Relaxed structures: I41/amd Sn(110) on P63/mmc ZrNi3(10-11)

8 cells of Sn(110) on 3 of ZrNi3(10-11), with [1-1-2] along [1-10-1]; the film is strained by −2.2% and −4.6% in the plane and +3.3% along its normal. The learned potential PET-MAD placed the film on the substrate, for up to three pairs of terminations. DFT then relaxed up to 6 Å on each side of the interface, with the rest of the substrate held and the rest of the film rigid, and the same atoms of each slab alone.

The interface (Ni72Sn48Zr24), relaxed in r2SCAN+rVV10:
144
Lattice="7.8724 6.2318 0 -7.8724 6.2318 0 0 0 38.4" pbc="T T F"
Zr 0.002 2.015 7.472
Zr -2.622 8.246 7.472
Zr 2.626 8.246 7.472
Ni -2.622 2.229 7.628
Ni 2.627 2.229 7.628
Ni 0.002 8.461 7.628
Zr -5.247 5.851 7.885
Zr 0.001 5.851 7.885
Zr 5.25 5.851 7.885
Ni -2.622 5.723 8.041
Ni 2.626 5.723 8.041
Ni 0.002 11.955 8.041
Ni -3.91 3.784 8.872
Ni -1.337 3.784 8.873
Ni 1.338 3.784 8.872
Ni 3.912 3.784 8.873
Ni -1.286 10.015 8.872
Ni 1.288 10.016 8.873
Ni -1.388 1.26 9.501
Ni 1.389 1.26 9.5
Ni -4.012 7.491 9.501
Ni -1.236 7.492 9.5
Ni 1.237 7.491 9.501
Ni 4.013 7.492 9.5
Zr -2.624 5.429 10.541
Zr 2.625 5.429 10.541
Ni -5.248 5.53 10.516
Ni 0.001 5.53 10.516
Ni 5.249 5.53 10.516
Zr 0.001 11.661 10.541
Ni -2.623 2.808 10.948
Ni 2.625 2.808 10.948
Ni 0.001 9.04 10.948
Zr 0.001 2.899 11.028
Zr -2.623 9.131 11.028
Zr 2.625 9.131 11.028
Ni -6.465 7.071 12.012
Ni -4.031 7.071 12.012
Ni -1.217 7.071 12.012
Ni 1.217 7.071 12.012
Ni 4.031 7.071 12.012
Ni 6.465 7.071 12.012
Ni -4.024 4.589 12.603
Ni -1.224 4.589 12.603
Ni 1.224 4.589 12.603
Ni 4.024 4.589 12.603
Ni -1.4 10.821 12.603
Ni 1.4 10.821 12.603
Zr -2.624 2.541 13.605
Zr 2.624 2.541 13.605
Zr 0 8.773 13.605
Ni -0.001 2.619 13.685
Ni -2.63 8.849 13.661
Ni 2.632 8.856 13.661
Ni -5.245 6.139 14.048
Ni 5.244 6.139 14.036
Ni 0 6.131 14.056
Zr -2.617 6.205 14.133
Zr 2.618 6.208 14.126
Zr -0.002 12.444 14.145
Ni -3.994 4.164 15.138
Ni 1.228 4.151 15.149
Ni 3.995 4.158 15.13
Ni -1.421 10.393 15.104
Ni 1.418 10.403 15.104
Ni -1.229 4.152 15.155
Ni -1.224 1.686 15.739
Ni 1.214 1.68 15.735
Ni -3.849 7.923 15.684
Ni -1.421 7.921 15.715
Ni 1.418 7.927 15.702
Ni 3.847 7.932 15.688
Zr -5.238 5.898 16.69
Zr 0.013 5.913 16.705
Zr 5.237 5.89 16.664
Ni -2.572 5.925 16.777
Ni 2.599 5.94 16.753
Ni -0.019 12.153 16.794
Ni 2.624 9.497 17.125
Ni -0.012 3.224 17.202
Ni -2.627 9.496 17.162
Zr -0.003 9.547 17.163
Zr -2.616 3.268 17.307
Zr 2.616 3.263 17.282
Ni -3.722 7.515 18.121
Ni 3.789 7.482 18.158
Ni -1.309 1.162 18.345
Ni 1.138 1.189 18.294
Ni -1.334 7.569 18.316
Ni 1.365 7.57 18.302
Ni 1.395 5.031 18.703
Ni 3.874 5.1 18.689
Ni -1.3 4.992 18.795
Ni -3.775 5.104 18.784
Ni -1.389 11.087 18.796
Ni 1.302 11.157 18.788
Sn 2.972 9.332 19.69
Sn 0.089 3.091 19.795
Sn -3.137 9.327 19.867
Sn -5.004 6.865 20.111
Sn -0.066 9.325 20.229
Sn 0.09 6.45 20.335
Sn 4.657 6.816 20.417
Sn 7.728 6.319 20.481
Sn -2.558 4.948 21.072
Sn 2.202 3.422 21.954
Sn -1.724 2.395 22.389
Sn 2.17 6.365 22.386
Sn 5.826 4.687 22.493
Sn -2.037 7.645 22.474
Sn 2.011 9.442 22.492
Sn -5.941 6.253 22.738
Sn 0.191 4.337 24.427
Sn 0.138 7.394 24.504
Sn -3.954 8.971 24.496
Sn 0.035 1.283 24.555
Sn -3.703 5.713 24.582
Sn 4.053 5.847 24.622
Sn 4.076 8.93 24.569
Sn 0.051 10.539 24.577
Sn 2.107 1.848 26.663
Sn -1.829 3.406 26.663
Sn -5.765 4.964 26.663
Sn 2.107 4.964 26.663
Sn -1.829 6.522 26.663
Sn 6.043 6.522 26.663
Sn 2.107 8.08 26.663
Sn -1.829 9.638 26.663
Sn 0.14 2.614 28.837
Sn -3.796 4.172 28.837
Sn 4.076 4.172 28.837
Sn 0.14 5.73 28.837
Sn -3.796 7.288 28.837
Sn 4.076 7.288 28.837
Sn 0.14 8.846 28.837
Sn 0.14 11.962 28.837
Sn -1.83 1.84 30.918
Sn 2.107 3.398 30.918
Sn -1.83 4.956 30.918
Sn 6.043 4.956 30.918
Sn -5.766 6.514 30.918
Sn 2.107 6.514 30.918
Sn -1.83 8.072 30.918
Sn 2.107 9.63 30.918

The strained slab of I41/amd Sn(110) alone (Sn48), relaxed in r2SCAN+rVV10:
48
Lattice="7.8724 6.2318 0 -7.8724 6.2318 0 0 0 24" pbc="T T F"
Sn 0.526 2.052 6.687
Sn -3.408 3.607 6.685
Sn 4.467 3.606 6.687
Sn 0.528 5.167 6.687
Sn -3.409 6.722 6.688
Sn 4.463 6.723 6.687
Sn 0.526 8.283 6.687
Sn 0.525 11.4 6.686
Sn -1.601 1.958 8.708
Sn 2.337 3.511 8.708
Sn -1.6 5.073 8.707
Sn 6.273 5.074 8.709
Sn -5.538 6.627 8.707
Sn 2.336 6.628 8.709
Sn -1.6 8.188 8.71
Sn 2.337 9.744 8.706
Sn 0.276 0.64 10.916
Sn 0.276 3.755 10.916
Sn -3.661 5.317 10.915
Sn 4.211 5.317 10.916
Sn 0.276 6.871 10.916
Sn -3.661 8.432 10.917
Sn 4.211 8.432 10.915
Sn 0.277 9.987 10.915
Sn 2.146 1.851 13.035
Sn -1.79 3.409 13.035
Sn -5.726 4.967 13.035
Sn 2.146 4.967 13.035
Sn -1.79 6.525 13.035
Sn 6.082 6.525 13.035
Sn 2.146 8.083 13.035
Sn -1.79 9.641 13.035
Sn 0.179 2.617 15.209
Sn -3.757 4.175 15.209
Sn 4.115 4.175 15.209
Sn 0.179 5.733 15.209
Sn -3.757 7.291 15.209
Sn 4.115 7.291 15.209
Sn 0.179 8.849 15.209
Sn 0.179 11.965 15.209
Sn -1.791 1.843 17.291
Sn 2.146 3.401 17.291
Sn -1.791 4.959 17.291
Sn 6.082 4.959 17.291
Sn -5.727 6.517 17.291
Sn 2.146 6.517 17.291
Sn -1.791 8.075 17.291
Sn 2.146 9.633 17.291

The interface (Ni72Sn48Zr24), relaxed in r2SCAN+rVV10:
144
Lattice="7.8724 6.2318 0 -7.8724 6.2318 0 0 0 38.4" pbc="T T F"
Ni -1.37 1.186 7.216
Ni 1.377 1.185 7.215
Ni -3.994 7.418 7.216
Ni -1.247 7.417 7.215
Ni 1.254 7.418 7.216
Ni 4.001 7.417 7.215
Zr -2.622 5.368 8.072
Zr 2.627 5.368 8.072
Zr 0.002 11.6 8.072
Ni -5.246 5.613 8.258
Ni 0.002 5.613 8.258
Ni 5.251 5.613 8.258
Zr 0.001 2.945 8.489
Zr -2.623 9.177 8.489
Zr 2.626 9.177 8.489
Ni -2.623 2.794 8.595
Ni 2.626 2.794 8.595
Ni 0.002 9.026 8.595
Ni -6.537 7.105 9.633
Ni -3.956 7.106 9.633
Ni -1.289 7.105 9.633
Ni 1.292 7.106 9.633
Ni 3.959 7.105 9.633
Ni 6.541 7.106 9.633
Ni -4.013 4.581 10.155
Ni -1.233 4.581 10.155
Ni 1.235 4.581 10.155
Ni 4.016 4.581 10.155
Ni -1.389 10.813 10.155
Ni 1.391 10.813 10.155
Zr -2.623 2.537 11.188
Zr 2.625 2.537 11.188
Ni 0 2.619 11.201
Zr 0.001 8.768 11.188
Ni -2.624 8.85 11.201
Ni 2.625 8.85 11.201
Ni -5.247 6.126 11.608
Ni 0.001 6.126 11.608
Ni 5.25 6.126 11.608
Zr -2.623 6.203 11.696
Zr 2.625 6.203 11.696
Zr 0.001 12.435 11.696
Ni -4.024 4.162 12.68
Ni -1.224 4.162 12.68
Ni 1.224 4.162 12.68
Ni 4.024 4.162 12.68
Ni -1.4 10.393 12.68
Ni 1.4 10.393 12.68
Ni -1.224 1.672 13.267
Ni 1.224 1.672 13.267
Ni -3.848 7.904 13.267
Ni -1.4 7.904 13.267
Ni 1.4 7.904 13.267
Ni 3.848 7.904 13.267
Zr -5.247 5.861 14.258
Zr 0.001 5.866 14.258
Zr 5.245 5.864 14.256
Ni -2.621 5.953 14.361
Ni 2.622 5.96 14.36
Ni -0.002 12.181 14.358
Zr 2.625 3.305 14.75
Ni 0.001 3.213 14.763
Zr -2.623 3.305 14.753
Ni -2.624 9.442 14.765
Ni 2.624 9.445 14.767
Zr -0.002 9.532 14.76
Ni -1.251 1.256 15.803
Ni 1.245 1.253 15.8
Ni -3.864 7.485 15.805
Ni -1.373 7.485 15.816
Ni 1.374 7.491 15.816
Ni 3.868 7.494 15.811
Ni -3.907 4.941 16.343
Ni -1.325 4.943 16.335
Ni 3.909 4.948 16.325
Ni 1.335 4.951 16.33
Ni -1.304 11.171 16.33
Ni 1.286 11.168 16.342
Ni -2.626 3.026 17.346
Ni 2.623 3.005 17.326
Ni -0.003 9.264 17.374
Zr -0.001 2.861 17.479
Zr -2.618 9.092 17.489
Zr 2.62 9.114 17.487
Ni -0.012 0.198 17.622
Ni -2.613 6.429 17.655
Ni 2.624 6.449 17.654
Zr -5.246 6.641 17.914
Zr 0 6.669 17.975
Zr 5.237 6.668 17.959
Ni -1.382 4.607 18.828
Ni 1.419 4.596 18.793
Ni 3.834 4.598 18.787
Ni -1.253 10.864 18.832
Ni -3.834 4.606 18.871
Ni 1.2 10.884 18.875
Sn -2.664 2.626 20.03
Sn 2.683 2.592 20.033
Sn 0.062 0.537 20.089
Sn -2.743 6.681 20.142
Sn 2.55 6.755 20.141
Sn 0.056 8.92 20.058
Sn 0.124 4.549 20.884
Sn 5.104 4.712 20.893
Sn -5.256 4.652 20.985
Sn 2.611 4.544 22.68
Sn -5.46 7.257 22.653
Sn 2.912 8.373 22.66
Sn -1.168 9.214 22.733
Sn -1.518 2.984 22.759
Sn 6.768 6.249 22.776
Sn -1.42 6.268 22.765
Sn 0.685 2.349 24.798
Sn 4.576 6.928 24.807
Sn -3.382 7.022 24.812
Sn 0.794 8.493 24.801
Sn 4.63 3.853 24.858
Sn -3.311 4.004 24.872
Sn 0.672 5.436 24.888
Sn 0.719 11.518 24.873
Sn -1.297 1.534 26.962
Sn 2.639 3.091 26.962
Sn -1.297 4.649 26.962
Sn -5.233 6.207 26.962
Sn 2.639 6.207 26.962
Sn -1.297 7.765 26.962
Sn 2.639 9.323 26.962
Sn -1.297 10.881 26.962
Sn 0.672 0.742 29.136
Sn 0.672 3.858 29.136
Sn -3.265 5.415 29.136
Sn 4.608 5.415 29.136
Sn 0.672 6.973 29.136
Sn -3.265 8.531 29.136
Sn 4.608 8.531 29.136
Sn 0.672 10.089 29.136
Sn -1.298 3.084 31.218
Sn -5.234 4.642 31.218
Sn 2.638 4.641 31.218
Sn -1.298 6.199 31.218
Sn 6.575 6.199 31.218
Sn -5.234 7.757 31.218
Sn 2.638 7.757 31.218
Sn -1.298 9.315 31.218

The interface (Ni72Sn48Zr24), relaxed in r2SCAN+rVV10:
144
Lattice="7.8724 6.2318 0 -7.8724 6.2318 0 0 0 38.4" pbc="T T F"
Ni -3.989 3.703 7.227
Ni -1.258 3.704 7.227
Ni 1.26 3.703 7.227
Ni 3.99 3.704 7.227
Ni -1.364 9.935 7.227
Ni 1.366 9.936 7.227
Ni -1.403 1.271 7.7
Ni 1.405 1.27 7.7
Ni -4.027 7.502 7.7
Ni -1.219 7.502 7.7
Ni 1.221 7.502 7.7
Ni 4.03 7.502 7.7
Zr -2.622 5.433 8.572
Zr 2.626 5.433 8.572
Ni -5.248 5.503 8.609
Ni 0.001 5.503 8.609
Ni 5.249 5.503 8.609
Zr 0.002 11.665 8.572
Ni -2.625 2.809 9.115
Ni 2.624 2.808 9.115
Ni -0.001 9.04 9.115
Zr -0.001 2.834 9.213
Zr -2.625 9.066 9.213
Zr 2.624 9.066 9.213
Ni -6.457 7.024 10.158
Ni -4.04 7.025 10.158
Ni -1.209 7.024 10.158
Ni 1.208 7.025 10.158
Ni 4.04 7.024 10.158
Ni 6.457 7.024 10.158
Ni -4.017 4.591 10.736
Ni -1.231 4.59 10.736
Ni 1.231 4.591 10.736
Ni 4.017 4.59 10.736
Ni -1.393 10.823 10.736
Ni 1.393 10.822 10.736
Zr -2.624 2.532 11.732
Zr 2.625 2.532 11.732
Zr 0.001 8.764 11.732
Ni -0.001 2.623 11.843
Ni -2.625 8.855 11.843
Ni 2.623 8.855 11.843
Ni -5.248 6.135 12.185
Ni 0 6.135 12.185
Ni 5.248 6.135 12.185
Zr -2.624 6.209 12.255
Zr 2.624 6.209 12.255
Zr 0 12.441 12.255
Ni -4.024 4.162 13.257
Ni -1.224 4.162 13.257
Ni 1.224 4.162 13.257
Ni 4.024 4.162 13.257
Ni -1.4 10.393 13.257
Ni 1.4 10.393 13.257
Ni 1.217 1.673 13.848
Ni -1.217 1.676 13.851
Ni -3.836 7.907 13.86
Ni -1.41 7.916 13.868
Ni 1.408 7.915 13.865
Ni 3.84 7.909 13.86
Zr -5.252 5.863 14.845
Zr 0.001 5.878 14.841
Zr 5.255 5.862 14.843
Ni -2.631 5.95 14.922
Ni 2.636 5.955 14.922
Ni 0 12.17 14.93
Ni 0.002 3.232 15.339
Zr -2.631 3.303 15.286
Zr 2.633 3.304 15.269
Zr 0 9.529 15.322
Ni -2.62 9.451 15.393
Ni 2.62 9.452 15.377
Ni -1.232 1.264 16.371
Ni 1.234 1.264 16.365
Ni -3.856 7.467 16.405
Ni -1.406 7.476 16.421
Ni 1.409 7.477 16.415
Ni 3.869 7.479 16.407
Ni -1.403 4.978 16.919
Ni 1.418 4.993 16.925
Ni -3.92 4.969 16.974
Ni 3.911 4.97 16.965
Ni -1.247 11.202 16.98
Ni 1.256 11.218 16.981
Ni 2.626 2.822 17.736
Ni -2.611 2.838 17.772
Ni -0.001 9.044 17.833
Zr 0.009 3.064 18.039
Zr -2.64 9.168 18.129
Zr 2.621 9.195 18.059
Ni 0.004 0.471 18.257
Ni -2.642 6.525 18.315
Ni 2.663 6.599 18.335
Zr -0.008 6.489 18.504
Zr 5.297 6.567 18.547
Zr -5.287 6.63 18.589
Sn 0.016 10.855 19.54
Sn 2.73 4.415 19.559
Sn -2.835 4.361 19.683
Sn 0.051 1.486 20.627
Sn -3.062 7.316 20.688
Sn 3.388 7.667 20.682
Sn 0.337 8.291 20.805
Sn 0.05 4.546 20.974
Sn 5.297 4.289 21.191
Sn -5.578 6.492 22.054
Sn 5.823 7.04 22.499
Sn 2.189 9.786 22.619
Sn 2.304 3.214 22.726
Sn -2.243 3.991 22.785
Sn 2.094 6.175 22.866
Sn -1.644 8.285 23.031
Sn 0.11 0.597 24.749
Sn 0.126 3.681 24.834
Sn -3.833 5.599 24.816
Sn 4.093 5.415 24.907
Sn 0.137 6.795 24.91
Sn 3.928 8.544 24.871
Sn 0.145 10.076 24.856
Sn -3.814 8.615 24.971
Sn -1.876 3.106 26.995
Sn -5.812 4.664 26.995
Sn 2.061 4.664 26.995
Sn -1.876 6.222 26.995
Sn 5.997 6.222 26.995
Sn -5.812 7.78 26.995
Sn 2.061 7.78 26.995
Sn -1.876 9.338 26.995
Sn 0.093 2.314 29.169
Sn -3.843 3.872 29.169
Sn 4.03 3.872 29.169
Sn 0.093 5.43 29.169
Sn -3.843 6.988 29.169
Sn 4.03 6.988 29.169
Sn 0.093 8.546 29.169
Sn 0.093 11.662 29.169
Sn -1.876 1.54 31.25
Sn 2.06 3.098 31.25
Sn -1.876 4.656 31.25
Sn -5.812 6.214 31.25
Sn 2.06 6.214 31.25
Sn -1.876 7.772 31.25
Sn 2.06 9.33 31.25
Sn -1.876 10.888 31.25
